Relaxed surfaces of Sc2Ge2O7 (Fd-3m)

Miller indices refer to the conventional cell with roughly a = 9.6 Å. A slab's termination, or an adsorbate's site, needn't be the most stable one. Unless it was free, the lattice is the bulk crystal's, which may come from another functional.

A (211) slab (24 Ge, 84 O and 24 Sc atoms), relaxed in r2SCAN+rVV10 with the first 56 atoms held:
132
Lattice="6.7859 0 0 0 16.6219 0 0 0 26.6535" pbc="T T F"
O 3.683 3.226 11.201
O 6.496 3.226 11.201
O 3.683 15.693 11.201
O 6.496 15.693 11.201
Sc 0 5.541 11.368
Sc 3.393 5.541 11.368
Ge 0 13.852 11.368
Ge 3.393 13.852 11.368
O 0.29 7.855 11.535
O 3.103 7.855 11.535
O 0.29 12.01 11.535
O 3.103 12.01 11.535
O 5.089 0.929 12.013
O 5.089 13.395 12.013
O 1.696 0.693 12.347
Sc 1.696 2.77 12.347
Ge 5.089 2.77 12.347
O 1.696 4.848 12.347
Ge 1.696 11.081 12.347
Sc 5.089 11.081 12.347
O 5.089 4.612 12.682
O 5.089 8.767 12.682
O 0.29 10.152 13.16
O 3.103 10.152 13.16
O 0.29 14.308 13.16
O 3.103 14.308 13.16
Sc 0 0 13.327
Sc 3.393 0 13.327
Ge 0 8.311 13.327
Ge 3.393 8.311 13.327
O 3.683 2.314 13.494
O 6.496 2.314 13.494
O 3.683 6.47 13.494
O 6.496 6.47 13.494
O 1.696 7.855 13.972
O 1.696 12.01 13.972
Sc 1.696 5.541 14.306
Ge 5.089 5.541 14.306
O 5.089 11.774 14.306
Ge 1.696 13.852 14.306
Sc 5.089 13.852 14.306
O 5.089 15.929 14.306
O 1.696 3.226 14.641
O 1.696 15.693 14.641
O 3.683 4.612 15.118
O 6.496 4.612 15.118
O 3.683 8.767 15.118
O 6.496 8.767 15.118
Ge 0 2.77 15.286
Ge 3.393 2.77 15.286
Sc 0 11.081 15.286
Sc 3.393 11.081 15.286
O 0.29 0.929 15.453
O 3.103 0.929 15.453
O 0.29 13.395 15.453
O 3.103 13.395 15.453
O 0.166 5.205 7.093
O 2.674 6.181 7.082
O 5.456 14.995 7.54
Sc 6.688 0.185 7.662
O 0.248 2.029 7.652
O 2.57 3.264 7.687
Ge 1.714 4.828 7.906
O 5.058 11.819 8.137
Ge 3.063 7.372 8.279
Sc 5.49 5.337 8.373
O 4.791 7.34 8.408
Ge 5.138 13.551 8.415
O 1.47 15.822 8.41
O 1.663 11.881 8.546
O 5.1 3.314 8.847
O 2.876 9.079 8.801
Sc 1.667 13.862 8.78
Ge 6.781 2.741 9.334
Ge 3.369 2.975 9.334
O 0.108 9.011 9.314
O 0.503 4.582 9.394
O 3.123 4.857 9.416
Sc 3.323 11.027 9.374
Sc 6.784 11.001 9.447
O 3.669 13.645 9.439
O 3.723 0.952 9.536
O 6.515 13.48 9.544
O 6.404 0.831 9.604
O 1.852 6.891 9.561
O 1.69 2.251 10.057
Sc 1.838 0.164 10.223
Sc 5.26 8.272 10.363
Ge 1.593 8.452 10.369
O 4.992 10.391 10.437
Ge 5.038 0.092 10.49
O 5.194 6.181 10.511
O 1.769 10.19 10.74
O 1.708 14.253 10.773
O 5.101 2.369 15.881
O 5.162 6.432 15.913
O 1.801 10.441 16.143
O 1.599 6.231 16.217
Ge 1.645 16.53 16.163
Ge 4.985 8.17 16.285
Sc 1.867 8.349 16.291
Sc 5.231 16.458 16.43
O 5.083 14.371 16.596
O 3.011 15.791 17.05
O 3.122 3.142 17.11
O 5.245 9.731 17.092
O 0.331 15.67 17.118
O 0.276 2.977 17.215
Sc 3.391 5.621 17.207
O 6.516 11.765 17.238
Sc 6.716 5.595 17.279
O 3.501 7.611 17.339
O 3.896 12.04 17.259
Ge 6.762 13.647 17.319
Ge 3.388 13.88 17.319
O 1.707 13.308 17.807
Sc 5.06 2.76 17.874
O 6.269 7.543 17.852
O 5.056 4.741 18.107
O 4.863 0.8 18.243
Ge 1.745 3.071 18.238
O 1.398 9.282 18.246
Sc 2.097 11.285 18.28
Ge 6.456 9.25 18.374
O 1.665 4.803 18.517
Ge 5.107 11.794 18.747
O 5.963 13.358 18.966
O 3.641 14.593 19.001
Sc 3.295 16.437 18.992
O 2.064 1.627 19.113
O 6.067 10.441 19.572
O 3.559 11.417 19.561

A (211) slab (36 Ge, 126 O and 36 Sc atoms), relaxed in r2SCAN+rVV10 with the first 70 atoms held:
198
Lattice="6.7859 0 0 0 16.6219 0 0 0 32.5302" pbc="T T F"
Sc 0 0 13.327
Sc 3.393 0 13.327
Ge 0 8.311 13.327
Ge 3.393 8.311 13.327
O 3.683 2.314 13.494
O 6.496 2.314 13.494
O 3.683 6.47 13.494
O 6.496 6.47 13.494
O 1.696 7.855 13.972
O 1.696 12.01 13.972
Sc 1.696 5.541 14.306
Ge 5.089 5.541 14.306
O 5.089 11.774 14.306
Ge 1.696 13.852 14.306
Sc 5.089 13.852 14.306
O 5.089 15.929 14.306
O 1.696 3.226 14.641
O 1.696 15.693 14.641
O 3.683 4.612 15.118
O 6.496 4.612 15.118
O 3.683 8.767 15.118
O 6.496 8.767 15.118
Ge 0 2.77 15.286
Ge 3.393 2.77 15.286
Sc 0 11.081 15.286
Sc 3.393 11.081 15.286
O 0.29 0.929 15.453
O 3.103 0.929 15.453
O 0.29 13.395 15.453
O 3.103 13.395 15.453
O 5.089 2.314 15.931
O 5.089 6.47 15.931
Ge 1.696 0 16.265
Sc 5.089 0 16.265
O 1.696 6.233 16.265
Sc 1.696 8.311 16.265
Ge 5.089 8.311 16.265
O 1.696 10.389 16.265
O 5.089 10.152 16.599
O 5.089 14.308 16.599
O 0.29 3.226 17.077
O 3.103 3.226 17.077
O 0.29 15.693 17.077
O 3.103 15.693 17.077
Sc 0 5.541 17.245
Sc 3.393 5.541 17.245
Ge 0 13.852 17.245
Ge 3.393 13.852 17.245
O 3.683 7.855 17.412
O 6.496 7.855 17.412
O 3.683 12.01 17.412
O 6.496 12.01 17.412
O 1.696 0.929 17.89
O 1.696 13.395 17.89
O 5.089 0.693 18.224
Ge 1.696 2.77 18.224
Sc 5.089 2.77 18.224
O 5.089 4.848 18.224
Sc 1.696 11.081 18.224
Ge 5.089 11.081 18.224
O 1.696 4.612 18.558
O 1.696 8.767 18.558
O 3.683 10.152 19.036
O 6.496 10.152 19.036
O 3.683 14.308 19.036
O 6.496 14.308 19.036
Sc 0 0 19.203
Sc 3.393 0 19.203
Ge 0 8.311 19.203
Ge 3.393 8.311 19.203
O 3.079 6.168 7.107
O 0.354 5.584 7.247
O 5.402 15.102 7.593
Sc 6.655 0.209 7.703
O 0.185 2.08 7.655
O 2.547 3.417 7.745
O 3.072 9.43 7.894
Ge 1.862 5.066 8.03
Ge 3.226 7.697 7.97
O 5.095 11.922 8.059
Sc 5.552 5.522 8.398
Ge 5.116 13.635 8.443
O 1.467 15.865 8.4
O 4.876 7.526 8.523
O 1.61 11.954 8.49
Sc 1.649 13.903 8.825
O 5.079 3.47 8.872
Sc 3.348 10.997 9.017
O 1.967 7.294 9.163
Ge 6.772 2.813 9.301
Ge 3.358 3.055 9.343
O 0.101 9.118 9.434
Sc 6.764 11.088 9.416
O 3.639 13.654 9.445
O 3.759 1.051 9.549
O 0.47 4.636 9.463
O 3.013 4.97 9.557
O 6.491 13.537 9.563
O 6.425 0.843 9.658
O 1.688 2.305 10.04
Sc 1.897 0.216 10.182
Sc 5.309 8.277 10.415
Ge 1.57 8.451 10.413
O 4.883 10.408 10.364
Ge 5.034 0.144 10.532
O 5.245 6.166 10.545
O 1.963 10.185 10.632
O 1.668 14.312 10.825
O 3.639 15.723 11.081
O 6.472 3.12 11.201
O 3.663 3.216 11.218
O 6.316 15.641 11.278
Sc 3.526 5.538 11.422
O 3.067 7.85 11.439
Ge 3.385 13.898 11.402
Ge 6.744 13.869 11.417
Sc 6.728 5.306 11.47
O 0.379 7.712 11.518
O 0.289 11.997 11.455
O 3.077 12.122 11.594
O 5.068 13.368 11.967
O 5.043 0.918 12.124
O 1.706 0.662 12.295
Sc 1.739 2.754 12.299
Ge 1.714 11.106 12.305
Sc 4.943 11.078 12.254
Ge 5.078 2.759 12.361
O 1.74 4.842 12.37
O 5.107 4.572 12.725
O 5.105 8.74 12.672
O 0.34 10.11 13.058
O 3.116 10.159 13.131
O 0.275 14.276 13.179
O 3.124 14.376 13.163
O 3.124 2.246 19.367
O 0.275 2.346 19.351
O 3.116 6.463 19.399
O 0.34 6.512 19.472
O 5.107 12.05 19.805
O 5.105 7.882 19.858
Ge 1.714 5.516 20.226
O 1.74 11.78 20.161
Sc 1.739 13.868 20.232
Ge 5.078 13.863 20.169
O 1.706 15.96 20.235
Sc 4.943 5.544 20.276
O 5.043 15.704 20.406
O 5.068 3.254 20.563
O 3.077 4.5 20.937
O 0.379 8.91 21.012
Ge 3.385 2.724 21.128
Ge 6.744 2.753 21.113
O 0.289 4.625 21.076
O 3.067 8.772 21.092
Sc 3.526 11.084 21.108
Sc 6.728 11.316 21.06
O 6.316 0.981 21.252
O 3.663 13.406 21.312
O 6.472 13.502 21.33
O 3.639 0.899 21.449
O 1.668 2.31 21.705
O 1.963 6.437 21.899
O 5.245 10.455 21.985
Ge 5.034 16.478 21.998
Ge 1.57 8.171 22.117
Sc 5.309 8.344 22.115
O 4.883 6.214 22.166
Sc 1.897 16.406 22.348
O 1.688 14.317 22.49
O 6.425 15.779 22.873
O 6.491 3.085 22.967
O 3.013 11.652 22.973
O 3.759 15.571 22.982
O 3.639 2.968 23.085
Sc 6.764 5.534 23.115
O 0.101 7.504 23.096
O 0.47 11.986 23.067
Ge 3.358 13.567 23.187
Ge 6.772 13.809 23.229
O 1.967 9.328 23.367
Sc 3.348 5.625 23.513
Sc 1.649 2.719 23.705
O 5.079 13.152 23.658
O 1.61 4.668 24.04
O 4.876 9.096 24.007
O 1.467 0.756 24.13
Ge 5.116 2.987 24.088
Sc 5.552 11.1 24.132
O 5.095 4.7 24.471
Ge 1.862 11.556 24.5
O 3.072 7.192 24.636
Ge 3.226 8.925 24.56
O 2.547 13.205 24.785
Sc 6.655 16.413 24.827
O 5.402 1.52 24.937
O 0.185 14.542 24.875
O 0.354 11.038 25.284
O 3.079 10.454 25.423
